Relaxed structures: Fm-3m Ir(110) on I4/mcm Co2B(101)

3 cells of Ir(110) on 2 of Co2B(101), with [1-1-2] along [010]; the film is strained by +4.7% and −2.2% in the plane and −0.4% along its normal. The learned potential PET-MAD placed the film on the substrate, for up to three pairs of terminations. DFT then relaxed up to 6 Å on each side of the interface, with the rest of the substrate held and the rest of the film rigid, and the same atoms of each slab alone.

The interface (B14Co28Ir27), relaxed in r2SCAN+rVV10:
69
Lattice="-2.9654 3.9182 0 -5.1771 -3.9182 0 0 0 35.84" pbc="T T F"
Co -7.168 -0.301 6.701
Co -3.097 -0.301 6.701
B -3.166 -2.396 6.963
B -2.06 1.522 6.963
Co -5.202 -1.894 7.225
Co -4.096 2.024 7.225
Co -5.202 0.182 8.307
Co -1.131 0.182 8.307
B -4.272 -3.233 8.569
B -3.166 0.685 8.569
Co -3.236 -1.411 8.831
Co -2.13 2.508 8.831
Co -5.309 -1.974 9.913
Co -4.203 1.944 9.913
B -4.272 -0.152 10.175
B -0.201 -0.152 10.175
Co -6.308 0.351 10.437
Co -2.236 0.351 10.437
Co -3.342 -1.491 11.519
Co -2.236 2.427 11.519
B -5.378 -0.989 11.781
B -1.307 -0.989 11.781
Co -5.447 -3.084 12.042
Co -4.341 0.834 12.042
Co -6.416 0.264 13.134
Co -2.344 0.27 13.126
B -6.471 -1.835 13.376
B -5.37 2.091 13.37
Co -3.329 2.586 13.64
Co -4.448 -1.349 13.661
Co -4.476 0.74 14.713
Co -5.575 -3.17 14.777
B -6.495 1.235 15.059
B -2.419 1.208 15.058
Co -2.491 -0.854 15.242
Co -6.508 -0.85 15.264
Co -3.439 2.525 16.191
Co -4.554 -1.397 16.362
B -3.496 0.481 16.519
B -7.529 0.368 16.585
Co -5.472 1.022 16.928
Co -1.498 0.827 17.024
Ir -4.5 -2.8 18.501
Ir -3.719 -0.251 18.451
Ir -3.008 2.399 18.492
Ir -5.977 -0.863 19.775
Ir -1.541 0.461 19.777
Ir -5.215 1.713 19.757
Ir -4.478 -2.845 21.14
Ir -3.737 -0.241 21.131
Ir -3.015 2.402 21.146
Ir -5.964 -0.879 22.486
Ir -1.523 0.424 22.489
Ir -5.223 1.728 22.486
Ir -4.481 -2.841 23.844
Ir -3.744 -0.229 23.844
Ir -3.007 2.383 23.844
Ir -5.964 -0.883 25.16
Ir -1.524 0.423 25.16
Ir -5.227 1.729 25.16
Ir -4.481 -2.843 26.529
Ir -3.743 -0.231 26.529
Ir -3.006 2.382 26.529
Ir -5.963 -0.888 27.929
Ir -1.523 0.418 27.929
Ir -5.226 1.724 27.929
Ir -4.481 -2.846 29.099
Ir -3.743 -0.234 29.099
Ir -3.006 2.378 29.099

The strained slab of Fm-3m Ir(110) alone (Ir27), relaxed in r2SCAN+rVV10:
27
Lattice="-2.9654 3.9182 0 -5.1771 -3.9182 0 0 0 24" pbc="T T F"
Ir -4.465 -2.861 6.751
Ir -3.727 -0.25 6.751
Ir -2.99 2.362 6.751
Ir -5.947 -0.902 7.918
Ir -1.507 0.404 7.918
Ir -5.21 1.709 7.918
Ir -4.465 -2.861 9.322
Ir -3.728 -0.249 9.322
Ir -2.99 2.364 9.322
Ir -5.948 -0.902 10.671
Ir -1.508 0.404 10.671
Ir -5.21 1.71 10.671
Ir -4.465 -2.86 12.005
Ir -3.728 -0.248 12.005
Ir -2.991 2.364 12.005
Ir -5.948 -0.902 13.321
Ir -1.508 0.404 13.321
Ir -5.211 1.71 13.321
Ir -4.464 -2.862 14.69
Ir -3.727 -0.25 14.69
Ir -2.99 2.363 14.69
Ir -5.947 -0.907 16.09
Ir -1.507 0.399 16.09
Ir -5.21 1.705 16.09
Ir -4.464 -2.865 17.26
Ir -3.727 -0.253 17.26
Ir -2.99 2.359 17.26
